Computed properties of HfTe3Se (Ama2)

This crystal was built from HfTe4 (P4/mcc; itself a constructed crystal) by replacing 25% of the Te by Se in an ordered pattern.

Method
Structure relaxed by r2SCAN in a DFT program. Relaxed separately: the hybrid HSE06, PBEsol and the machine-learned potential PET-OMAD-S.

Computing times, on virtual CPUs of a shared AMD EPYC server
Method | k-points | One run
r2SCAN | 5×5×4 | 1.8 min on 1 CPU
PBEsol | 5×5×4 | 62 s on 1 CPU
r2SCAN+SOC | 5×5×4 | 75 s on 4 CPUs
HSE06 | 5×5×4 | 68 s on 8 CPUs
PET-OMAD-S | n/a | under 1 s on 1 CPU
One run is the wall time to compute the 10-atom cell from scratch, at fixed geometry with those k-points, plus any analysis of its bands, orbitals and charges, which differs between methods.

HSE06 tends to make a metal's bands too wide and its moments too large, so a GGA is often nearer to measurement. The density of states is a broadened average over interpolated bands, and can be 20% or more from the value at the Fermi level itself.

Properties
Property | Method and value
Formation energy (eV/atom) | r2SCAN gives −0.644, HSE06 gives −0.663, PBEsol gives −0.580, PET-OMAD-S gives −0.616
Volume per atom (Å³) | r2SCAN gives 30.54, HSE06 gives 30.03, PBEsol gives 28.50, PET-OMAD-S gives 28.84
Bulk modulus (GPa) | r2SCAN gives 32, PBEsol gives 30, PET-OMAD-S gives 32
Density of states within 0.4 eV of E_F (states/eV per atom) | r2SCAN gives 0.17, HSE06 gives 0.11, PBEsol gives 0.28
Shear modulus (GPa) | r2SCAN gives 25, PBEsol gives 25, PET-OMAD-S gives 26
Debye temperature from elasticity (K) | r2SCAN gives 198, PBEsol gives 198, PET-OMAD-S gives 200

It has no band gap in r2SCAN, and the states at the Fermi level are mainly Te p and Hf d. It has none in HSE06 either.

Stability
At 0 K, PBEsol finds no imaginary vibration at the zone centre.

Structure
{"space_group": "Ama2 (No. 40)", "abc_angstrom": [7.248, 9.399, 8.966], "angles": [90, 90, 90], "sites": [["Te", "4b", 0.25, 0.1115, 0.2393], ["Te", "4b", 0.25, 0.4156, 0.2589], ["Te", "4b", 0.25, 0.2367, 0.8993], ["Se", "4b", 0.75, 0.2056, 0.0978], ["Hf", "4a", 0, 0, 0.0046]]}